Relaxed structures: R-3c LaCuO3(10-14) on P6/mmm LaGa2(0001)

3 cells of LaCuO3(10-14) on 8 of LaGa2(0001), with [20-2-1] along [1-100]; the film is strained by +4.4% and −3.5% in the plane and +0.0% along its normal. The learned potential PET-MAD placed the film on the substrate, for up to three pairs of terminations. DFT then relaxed up to 6 Å on each side of the interface, with the rest of the substrate held and the rest of the film rigid, and the same atoms of each slab alone.

The interface (30 Cu, 48 Ga, 54 La and 90 O atoms), relaxed in r2SCAN+rVV10:
222
Lattice="0 7.4186 0 -17.1326 0 0 0 0 40.32" pbc="T T F"
Ga -14.989 1.227 7.35
Ga -10.706 1.227 7.35
Ga -6.423 1.227 7.35
Ga -2.139 1.227 7.35
Ga -17.131 2.464 7.35
Ga -12.847 2.464 7.35
Ga -8.564 2.464 7.35
Ga -4.281 2.464 7.35
Ga -17.13 4.937 7.35
Ga -12.847 4.937 7.35
Ga -8.564 4.937 7.35
Ga -4.281 4.937 7.35
Ga -14.989 6.173 7.35
Ga -10.706 6.173 7.35
Ga -6.423 6.173 7.35
Ga -2.139 6.173 7.35
La -14.985 3.708 9.246
La -10.701 3.708 9.246
La -6.418 3.708 9.246
La -2.135 3.708 9.246
La -17.126 7.418 9.246
La -12.843 7.418 9.246
La -8.56 7.418 9.246
La -4.277 7.418 9.246
Ga -14.991 1.236 11.415
Ga -10.708 1.236 11.415
Ga -6.425 1.236 11.415
Ga -2.142 1.236 11.415
Ga -12.849 2.473 11.415
Ga -8.566 2.473 11.415
Ga -4.283 2.473 11.415
Ga 0 2.473 11.415
Ga -12.849 4.946 11.415
Ga -8.566 4.946 11.415
Ga -4.283 4.946 11.415
Ga 0 4.946 11.415
Ga -14.991 6.182 11.415
Ga -10.708 6.182 11.415
Ga -6.425 6.182 11.415
Ga -2.142 6.182 11.415
La -12.851 0.036 13.691
La -8.564 0.029 13.716
La -4.311 0.043 13.71
La -17.12 0.057 13.668
La -14.978 3.711 13.697
La -6.454 3.74 13.718
La -2.116 3.743 13.674
La -10.69 3.711 13.751
Ga -2.102 1.31 15.742
Ga -4.278 2.53 15.685
Ga -17.129 5.015 15.679
Ga -12.856 4.965 15.697
Ga -4.275 5.015 15.688
Ga -14.982 6.227 15.705
Ga -10.702 6.196 15.728
Ga -2.12 6.251 15.673
Ga -14.989 1.286 15.797
Ga -10.722 1.262 15.832
Ga -17.127 2.511 15.812
Ga -12.853 2.473 15.835
Ga -8.563 2.497 15.812
Ga -6.429 1.284 15.881
Ga -8.542 4.986 15.864
Ga -6.45 6.237 15.883
La -3.991 0.238 18.277
La -15.23 4.035 18.372
La -2.312 4.007 18.412
La -16.904 0.087 18.528
La -8.841 0.274 18.567
La -10.723 3.577 18.655
La -6.09 3.789 18.808
O -4.127 5.394 18.792
La -12.601 6.828 18.757
O -4.201 2.532 18.895
O -12.944 4.265 18.911
O -0.242 5.066 18.891
O -10.423 5.902 18.902
O -14.931 6.446 19.229
O -8.236 2.534 19.343
O -15.989 2.107 19.406
O -2.023 0.211 19.639
O -10.883 1.192 19.742
O -4.897 0.305 20.433
O -8.056 6.665 20.413
O -2.345 4.049 20.762
Cu -12.911 4.107 20.82
Cu -0.336 4.871 20.758
O -10.758 3.907 21
O -12.557 6.352 21.016
O -5.489 4.187 21.09
Cu -0.992 0.342 21.199
Cu -12.286 1.201 21.16
Cu -7.033 5.289 21.247
La -3.688 5.914 21.299
La -3.836 2.303 21.367
Cu -6.377 0.446 21.468
La -10.156 6.1 21.457
La -9.2 2.312 21.606
La -15.481 2.546 21.705
La -14.881 6.317 21.663
O -16.709 0.512 22.391
O -13.773 1.079 22.373
O -16.909 4.586 22.511
O -2.406 0.841 22.61
O -13.704 4.153 22.55
O -10.96 0.681 22.666
O -8.097 4.248 22.702
O -7.502 0.971 22.779
O -4.385 2.528 23.738
O -3.477 6.112 23.707
Cu -3.861 0.618 23.949
O -9.412 6.279 23.902
Cu -3.934 4.329 24.027
Cu -9.582 4.422 24.023
Cu -15.294 0.726 24.107
Cu -9.64 0.723 24.076
O -9.896 2.59 24.073
Cu -15.315 4.431 24.098
O -14.896 6.295 24.106
O -15.711 2.566 24.153
La -12.427 2.6 24.197
La -0.999 6.3 24.243
La -0.999 2.526 24.338
La -6.762 2.619 24.34
La -12.47 6.394 24.349
La -6.987 6.338 24.352
O -11.13 4.633 25.204
O -5.263 0.457 25.326
O -13.766 0.943 25.348
O -5.461 4.661 25.321
O -8.211 0.851 25.414
O -2.389 0.898 25.414
O -2.431 4.169 25.353
O -16.835 4.663 25.405
O -16.759 0.479 25.455
O -13.9 4.202 25.476
O -11.043 0.484 25.565
O -8.212 4.282 25.557
Cu -12.479 0.702 26.829
Cu -6.768 0.702 26.829
Cu -1.057 0.702 26.829
La -15.363 2.557 26.829
O -12.112 2.557 26.828
La -9.652 2.557 26.829
O -6.401 2.557 26.828
La -3.941 2.557 26.829
O -0.69 2.557 26.828
Cu -12.479 4.412 26.829
Cu -6.769 4.412 26.829
Cu -1.058 4.412 26.829
La -15.307 6.268 26.828
O -12.848 6.267 26.833
La -9.596 6.268 26.828
O -7.137 6.267 26.833
La -3.885 6.268 26.828
O -1.426 6.267 26.833
O -14.028 0.895 28.092
O -8.317 0.895 28.092
O -2.607 0.895 28.092
O -16.64 4.6 28.09
O -10.929 4.6 28.09
O -5.218 4.6 28.09
O -13.8 4.18 28.174
O -8.089 4.18 28.174
O -2.378 4.18 28.174
O -16.873 0.409 28.319
O -11.163 0.409 28.319
O -5.452 0.409 28.319
Cu -15.391 0.668 29.506
Cu -9.68 0.668 29.506
Cu -3.969 0.668 29.506
O -15.775 2.526 29.476
La -12.494 2.504 29.533
O -10.065 2.526 29.476
La -6.784 2.504 29.533
O -4.354 2.526 29.476
La -1.073 2.504 29.533
Cu -15.356 4.364 29.477
Cu -9.645 4.364 29.477
Cu -3.935 4.364 29.477
O -15.028 6.223 29.567
La -12.502 6.197 29.6
O -9.317 6.223 29.567
La -6.791 6.197 29.6
O -3.606 6.223 29.567
La -1.08 6.197 29.6
O -13.935 0.88 30.649
O -8.224 0.88 30.649
O -2.513 0.88 30.649
O -13.986 4.126 30.7
O -8.275 4.126 30.7
O -2.565 4.126 30.7
O -16.875 4.542 31.107
O -11.164 4.542 31.107
O -5.453 4.542 31.107
O -16.804 0.47 31.185
O -11.094 0.47 31.185
O -5.383 0.47 31.185
La -15.345 2.502 32.143
La -9.634 2.502 32.143
La -3.923 2.502 32.143
O -12.816 6.219 32.104
O -7.105 6.219 32.104
O -1.395 6.219 32.104
La -15.192 6.207 32.19
La -9.481 6.207 32.19
La -3.77 6.207 32.19
Cu -12.629 0.671 32.313
Cu -6.918 0.671 32.313
Cu -1.207 0.671 32.313
O -12.151 2.509 32.314
O -6.44 2.509 32.314
O -0.729 2.509 32.314
Cu -12.643 4.341 32.309
Cu -6.933 4.341 32.309
Cu -1.222 4.341 32.309
O -14.273 0.725 33.222
O -8.563 0.725 33.222
O -2.852 0.725 33.222
O -14.275 4.278 33.25
O -8.564 4.278 33.25
O -2.853 4.278 33.25

The strained slab of R-3c LaCuO3(10-14) alone (30 Cu, 30 La and 90 O atoms), relaxed in r2SCAN+rVV10:
150
Lattice="0 7.4186 0 -17.1326 0 0 0 0 25.92" pbc="T T F"
O -14.229 1.077 6.525
O -8.518 1.077 6.525
O -2.807 1.077 6.525
O -14.231 4.605 6.547
O -8.52 4.605 6.547
O -2.809 4.605 6.547
Cu -12.634 1 7.463
Cu -6.923 1 7.463
Cu -1.212 1 7.463
Cu -12.626 4.679 7.462
Cu -6.915 4.679 7.462
Cu -1.204 4.679 7.462
O -12.188 2.838 7.559
O -6.477 2.838 7.559
O -0.766 2.838 7.559
La -15.181 6.554 7.599
La -9.471 6.555 7.598
La -3.759 6.554 7.599
La -15.33 2.842 7.655
La -9.619 2.842 7.655
La -3.909 2.842 7.655
O -12.825 6.547 7.69
O -7.115 6.547 7.69
O -1.403 6.547 7.689
O -16.854 0.81 8.632
O -11.144 0.81 8.632
O -5.433 0.809 8.631
O -16.819 4.87 8.583
O -11.108 4.87 8.583
O -5.397 4.87 8.583
O -13.992 1.221 9.091
O -8.282 1.221 9.092
O -2.571 1.221 9.091
O -13.961 4.455 9.133
O -8.25 4.455 9.134
O -2.54 4.455 9.133
O -15.006 6.539 10.198
O -9.295 6.539 10.198
O -3.584 6.539 10.198
La -12.483 6.562 10.186
La -6.773 6.562 10.186
La -1.061 6.562 10.186
Cu -15.356 0.978 10.301
Cu -9.645 0.978 10.301
Cu -3.934 0.978 10.301
O -15.76 2.826 10.337
La -12.476 2.84 10.266
O -10.049 2.826 10.337
La -6.766 2.84 10.266
O -4.338 2.826 10.337
La -1.055 2.84 10.266
Cu -15.376 4.681 10.295
Cu -9.665 4.681 10.295
Cu -3.954 4.681 10.295
O -16.835 4.952 11.487
O -11.124 4.952 11.487
O -5.413 4.952 11.487
O -16.709 0.696 11.601
O -10.998 0.696 11.601
O -5.287 0.696 11.6
O -13.828 1.168 11.638
O -8.117 1.168 11.638
O -2.406 1.168 11.638
O -13.943 4.474 11.725
O -8.232 4.474 11.725
O -2.521 4.474 11.725
Cu -12.476 0.954 12.956
Cu -6.766 0.954 12.956
Cu -1.055 0.954 12.956
La -15.36 2.808 12.957
O -12.109 2.808 12.955
La -9.649 2.808 12.957
O -6.398 2.808 12.955
La -3.938 2.808 12.957
O -0.688 2.808 12.955
Cu -12.477 4.663 12.956
Cu -6.766 4.663 12.956
Cu -1.055 4.663 12.956
La -15.304 6.519 12.955
O -12.846 6.518 12.96
La -9.594 6.519 12.955
O -7.135 6.518 12.96
La -3.883 6.519 12.955
O -1.424 6.518 12.96
O -14.026 1.147 14.219
O -8.315 1.147 14.219
O -2.604 1.147 14.219
O -16.638 4.851 14.217
O -10.927 4.851 14.217
O -5.216 4.851 14.217
O -13.798 4.432 14.301
O -8.087 4.432 14.301
O -2.376 4.432 14.301
O -16.871 0.661 14.446
O -11.16 0.661 14.446
O -5.449 0.661 14.446
Cu -15.389 0.92 15.633
Cu -9.678 0.92 15.633
Cu -3.967 0.92 15.633
O -15.773 2.778 15.603
O -10.062 2.778 15.603
O -4.351 2.778 15.603
Cu -15.354 4.616 15.604
Cu -9.643 4.616 15.604
Cu -3.932 4.616 15.604
La -12.492 2.755 15.66
La -6.781 2.755 15.66
La -1.07 2.755 15.66
La -12.499 6.448 15.727
La -6.788 6.448 15.727
La -1.078 6.448 15.727
O -15.025 6.474 15.694
O -9.315 6.474 15.694
O -3.604 6.474 15.694
O -13.932 1.132 16.776
O -8.221 1.132 16.776
O -2.511 1.132 16.776
O -13.984 4.377 16.827
O -8.273 4.377 16.827
O -2.562 4.377 16.827
O -16.872 4.793 17.234
O -11.162 4.793 17.234
O -5.451 4.793 17.234
O -16.802 0.722 17.312
O -11.091 0.722 17.312
O -5.38 0.722 17.312
O -12.814 6.47 18.231
O -7.103 6.47 18.231
O -1.392 6.47 18.231
La -15.343 2.753 18.27
La -9.632 2.753 18.27
La -3.921 2.753 18.27
La -15.19 6.458 18.317
La -9.479 6.458 18.317
La -3.768 6.458 18.317
Cu -12.626 0.922 18.44
Cu -6.915 0.922 18.44
Cu -1.205 0.922 18.44
O -12.148 2.76 18.441
O -6.437 2.76 18.441
O -0.727 2.76 18.441
Cu -12.641 4.593 18.436
Cu -6.93 4.593 18.436
Cu -1.219 4.593 18.436
O -14.271 0.977 19.349
O -8.56 0.977 19.349
O -2.849 0.977 19.349
O -14.273 4.53 19.377
O -8.562 4.53 19.377
O -2.851 4.53 19.377

The interface (30 Cu, 48 Ga, 54 La and 90 O atoms), relaxed in r2SCAN+rVV10:
222
Lattice="0 7.4186 0 -17.1326 0 0 0 0 40.32" pbc="T T F"
Ga -14.989 1.227 7.368
Ga -10.706 1.227 7.368
Ga -6.423 1.227 7.368
Ga -2.139 1.227 7.368
Ga -17.131 2.464 7.367
Ga -12.847 2.464 7.367
Ga -8.564 2.464 7.367
Ga -4.281 2.464 7.367
Ga -17.13 4.937 7.368
Ga -12.847 4.937 7.368
Ga -8.564 4.937 7.368
Ga -4.281 4.937 7.368
Ga -14.989 6.173 7.367
Ga -10.706 6.173 7.367
Ga -6.423 6.173 7.367
Ga -2.139 6.173 7.367
La -14.985 3.708 9.264
La -10.701 3.708 9.264
La -6.418 3.708 9.264
La -2.135 3.708 9.264
La -17.126 7.418 9.264
La -12.843 7.418 9.264
La -8.56 7.418 9.264
La -4.277 7.418 9.264
Ga -14.991 1.236 11.433
Ga -10.708 1.236 11.433
Ga -6.425 1.236 11.433
Ga -2.142 1.236 11.433
Ga -12.849 2.473 11.433
Ga -8.566 2.473 11.433
Ga -4.283 2.473 11.433
Ga 0 2.473 11.433
Ga -12.849 4.946 11.433
Ga -8.566 4.946 11.433
Ga -4.283 4.946 11.433
Ga 0 4.946 11.433
Ga -14.991 6.182 11.433
Ga -10.708 6.182 11.433
Ga -6.425 6.182 11.433
Ga -2.142 6.182 11.433
La -8.551 0.002 13.691
La -4.285 0.015 13.679
La -0.024 0.023 13.68
La -14.983 3.705 13.693
La -10.722 3.702 13.708
La -6.398 3.727 13.68
La -2.136 3.728 13.678
La -12.842 7.413 13.691
Ga -15.001 1.243 15.722
Ga -10.709 1.223 15.741
Ga -8.52 2.46 15.743
Ga -8.543 4.961 15.674
Ga -4.259 4.976 15.747
Ga -0.029 4.966 15.724
Ga -15.022 6.176 15.736
Ga -6.399 1.264 15.817
Ga -2.144 1.252 15.804
Ga -4.267 2.497 15.78
Ga -0.033 2.472 15.779
Ga -12.849 4.943 15.794
Ga -6.384 6.19 15.848
Ga -10.717 6.177 15.893
Ga -2.135 6.201 15.851
Ga -12.855 2.463 15.966
La -15.352 3.712 18.199
La -4.268 0.169 18.317
La -10.414 3.611 18.252
La -8.331 7.35 18.308
La -13.217 0.043 18.499
La -2.356 3.55 18.49
La -6.165 4.01 18.668
La -17.031 7.299 18.791
O -8.695 5.089 18.932
O -15.214 1.452 19.021
O -9.567 1.645 19.121
O -4.056 5.444 19.093
O -14.63 5.717 19.057
O -0.261 4.592 19.298
O -1.781 1.29 19.448
O -4.292 2.59 19.398
O -6.279 0.424 19.524
O -11.359 4.498 20.098
O -12.515 1.091 20.33
O -6.495 4.613 20.717
Cu -1.192 5.396 20.736
Cu -6.88 1.729 20.876
Cu -0.869 2.152 20.889
Cu -12.456 3.123 20.964
O -16.558 6.885 20.968
Cu -6.75 6.697 21.064
Cu -12.381 5.675 21.185
La -10.058 0.979 21.438
La -9.089 4.617 21.395
La -15.423 4.78 21.433
La -14.834 1.029 21.47
La -3.68 0.955 21.519
La -4.173 4.535 21.497
O -8.221 2.531 21.937
O -16.692 2.605 22.117
O -2.195 6.036 22.113
O -2.461 2.821 22.343
O -13.89 3.119 22.285
O -13.787 6.307 22.327
O -5.352 2.36 22.399
O -10.94 6.457 22.366
O -5.095 6.655 22.355
O -7.946 6.332 22.526
O -11.164 2.572 22.634
Cu -15.298 2.837 23.845
O -9.778 4.548 23.832
O -15.852 4.712 23.77
O -3.391 0.808 23.911
O -14.915 0.914 23.909
O -9.352 0.875 23.937
Cu -9.587 2.715 23.893
Cu -3.884 2.683 23.902
O -4.26 4.576 23.926
Cu -9.587 6.428 23.879
Cu -3.884 6.427 23.911
Cu -15.307 6.5 23.912
La -6.825 0.929 23.995
La -1.16 4.63 24.039
La -0.981 1.039 24.079
La -12.317 4.573 24.063
La -6.712 4.676 24.148
La -12.444 0.894 24.186
O -8.067 2.92 25.082
O -16.877 6.73 25.06
O -2.378 2.932 25.19
O -13.784 2.978 25.167
O -11.1 6.59 25.193
O -5.512 6.666 25.18
O -5.263 2.496 25.312
O -16.689 2.55 25.263
O -13.876 6.19 25.322
O -8.258 6.231 25.333
O -2.557 6.171 25.289
O -11.008 2.55 25.388
La -15.286 0.876 26.631
O -12.827 0.875 26.636
La -9.575 0.876 26.631
O -7.117 0.875 26.636
La -3.865 0.876 26.631
O -1.406 0.875 26.636
Cu -12.458 2.729 26.632
Cu -6.747 2.729 26.632
Cu -1.036 2.729 26.632
La -15.342 4.584 26.633
O -12.091 4.584 26.631
La -9.631 4.584 26.633
O -6.38 4.584 26.631
La -3.92 4.584 26.633
O -0.669 4.584 26.631
Cu -12.459 6.439 26.632
Cu -6.748 6.439 26.632
Cu -1.037 6.439 26.632
O -14.008 2.922 27.895
O -8.297 2.922 27.895
O -2.586 2.922 27.895
O -16.619 6.627 27.893
O -10.909 6.627 27.893
O -5.198 6.627 27.893
O -16.836 2.474 28.139
O -11.125 2.474 28.139
O -5.414 2.474 28.139
O -13.787 6.183 28.142
O -8.076 6.183 28.142
O -2.365 6.183 28.142
Cu -15.323 2.685 29.326
Cu -9.612 2.685 29.326
Cu -3.901 2.685 29.326
Cu -15.306 6.393 29.324
Cu -9.595 6.393 29.324
Cu -3.884 6.393 29.324
O -14.947 0.824 29.359
La -12.475 0.835 29.377
O -9.237 0.824 29.359
La -6.764 0.835 29.377
O -3.526 0.824 29.359
La -1.053 0.835 29.377
O -15.68 4.535 29.361
La -12.443 4.544 29.377
O -9.97 4.535 29.361
La -6.732 4.544 29.377
O -4.259 4.535 29.361
La -1.021 4.544 29.377
O -13.846 2.87 30.449
O -8.135 2.87 30.449
O -2.424 2.87 30.449
O -16.78 6.58 30.451
O -11.069 6.58 30.451
O -5.358 6.58 30.451
O -16.739 2.437 31.03
O -11.028 2.437 31.03
O -5.318 2.437 31.03
O -13.886 6.144 31.033
O -8.175 6.144 31.033
O -2.464 6.144 31.033
La -15.238 0.767 31.997
O -12.799 0.761 32.026
La -9.527 0.767 31.997
O -7.089 0.761 32.026
La -3.816 0.767 31.997
O -1.378 0.761 32.026
La -15.391 4.477 32
O -12.116 4.469 32.035
La -9.68 4.477 32
O -6.405 4.469 32.035
La -3.969 4.477 32
O -0.695 4.469 32.035
Cu -12.604 2.628 32.122
Cu -6.893 2.628 32.122
Cu -1.182 2.628 32.122
Cu -12.312 6.338 32.122
Cu -6.601 6.338 32.122
Cu -0.891 6.338 32.122
O -14.242 2.748 33.041
O -8.531 2.748 33.041
O -2.82 2.748 33.041
O -16.39 6.459 33.045
O -10.679 6.459 33.045
O -4.968 6.459 33.045

The strained slab of R-3c LaCuO3(10-14) alone (30 Cu, 30 La and 90 O atoms), relaxed in r2SCAN+rVV10:
150
Lattice="0 7.4186 0 -17.1326 0 0 0 0 25.92" pbc="T T F"
O -16.473 2.756 6.547
O -10.761 2.756 6.547
O -5.051 2.756 6.547
O -14.243 6.465 6.547
O -8.532 6.465 6.547
O -2.821 6.465 6.547
Cu -12.371 2.87 7.458
Cu -6.66 2.87 7.458
Cu -0.949 2.87 7.458
Cu -12.634 6.579 7.459
Cu -6.923 6.579 7.459
Cu -1.212 6.579 7.459
La -15.283 1.032 7.603
O -12.837 1.02 7.612
La -9.572 1.032 7.603
O -7.126 1.02 7.612
La -3.861 1.032 7.603
O -1.416 1.02 7.612
La -15.432 4.742 7.603
O -12.167 4.729 7.611
La -9.721 4.742 7.603
O -6.456 4.729 7.611
La -4.011 4.742 7.603
O -0.746 4.729 7.611
O -13.935 3.058 8.544
O -8.224 3.058 8.544
O -2.513 3.058 8.544
O -16.78 6.767 8.544
O -11.069 6.767 8.544
O -5.358 6.767 8.544
O -16.819 2.613 9.157
O -11.108 2.613 9.157
O -5.397 2.613 9.157
O -13.896 6.321 9.158
O -8.185 6.321 9.158
O -2.474 6.322 9.158
La -12.518 0.935 10.223
La -6.807 0.935 10.223
La -1.096 0.935 10.223
O -14.988 0.953 10.243
O -9.278 0.953 10.243
O -3.567 0.953 10.243
La -12.485 4.644 10.224
La -6.774 4.644 10.224
La -1.064 4.644 10.224
O -15.726 4.663 10.245
O -10.015 4.663 10.245
O -4.304 4.663 10.245
Cu -15.357 2.803 10.282
Cu -9.646 2.803 10.282
Cu -3.935 2.803 10.282
Cu -15.357 6.513 10.282
Cu -9.646 6.513 10.282
Cu -3.936 6.513 10.283
O -13.861 3.01 11.451
O -8.15 3.009 11.451
O -2.439 3.01 11.451
O -16.854 6.721 11.45
O -11.143 6.721 11.45
O -5.432 6.721 11.45
O -16.713 2.553 11.77
O -11.002 2.553 11.77
O -5.291 2.553 11.77
O -14.001 6.264 11.772
O -8.29 6.264 11.772
O -2.579 6.264 11.772
La -15.328 0.898 12.949
La -9.617 0.898 12.949
La -3.906 0.898 12.949
Cu -12.5 2.751 12.95
Cu -6.789 2.751 12.95
Cu -1.078 2.751 12.95
O -12.133 4.605 12.948
O -6.422 4.605 12.948
O -0.711 4.605 12.948
Cu -12.501 6.46 12.95
Cu -6.79 6.46 12.95
Cu -1.079 6.46 12.95
O -12.869 0.897 12.954
O -7.158 0.897 12.954
O -1.448 0.897 12.954
La -15.384 4.605 12.95
La -9.673 4.605 12.95
La -3.962 4.605 12.95
O -14.049 2.944 14.212
O -8.338 2.944 14.212
O -2.628 2.944 14.212
O -16.661 6.648 14.211
O -10.95 6.648 14.211
O -5.239 6.648 14.211
O -16.877 2.496 14.456
O -11.166 2.496 14.456
O -5.456 2.496 14.456
O -13.829 6.205 14.459
O -8.118 6.205 14.459
O -2.407 6.205 14.459
Cu -15.365 2.706 15.643
Cu -9.654 2.706 15.643
Cu -3.943 2.706 15.643
Cu -15.348 6.415 15.642
Cu -9.637 6.415 15.642
Cu -3.926 6.415 15.642
O -14.989 0.845 15.677
O -9.278 0.845 15.677
O -3.568 0.845 15.677
La -12.517 0.856 15.695
La -6.806 0.856 15.695
La -1.095 0.856 15.695
O -15.722 4.557 15.678
La -12.485 4.566 15.694
O -10.011 4.557 15.678
La -6.774 4.566 15.694
O -4.3 4.557 15.678
La -1.063 4.566 15.694
O -13.887 2.891 16.766
O -8.177 2.891 16.766
O -2.466 2.891 16.766
O -16.822 6.602 16.769
O -11.111 6.602 16.769
O -5.4 6.602 16.769
O -16.781 2.459 17.348
O -11.07 2.459 17.348
O -5.359 2.459 17.348
O -13.928 6.165 17.35
O -8.217 6.165 17.35
O -2.506 6.165 17.35
La -15.28 0.789 18.314
O -12.841 0.782 18.344
La -9.569 0.789 18.314
O -7.13 0.782 18.344
La -3.858 0.789 18.314
O -1.419 0.782 18.344
La -15.433 4.498 18.318
La -9.722 4.498 18.318
La -4.011 4.498 18.318
Cu -12.646 2.649 18.439
Cu -6.935 2.649 18.439
Cu -1.224 2.649 18.439
O -12.158 4.491 18.353
O -6.447 4.491 18.353
O -0.736 4.491 18.353
Cu -12.354 6.359 18.44
Cu -6.643 6.359 18.44
Cu -0.932 6.359 18.44
O -14.283 2.77 19.358
O -8.572 2.77 19.358
O -2.862 2.77 19.358
O -16.432 6.481 19.362
O -10.721 6.481 19.362
O -5.01 6.481 19.362
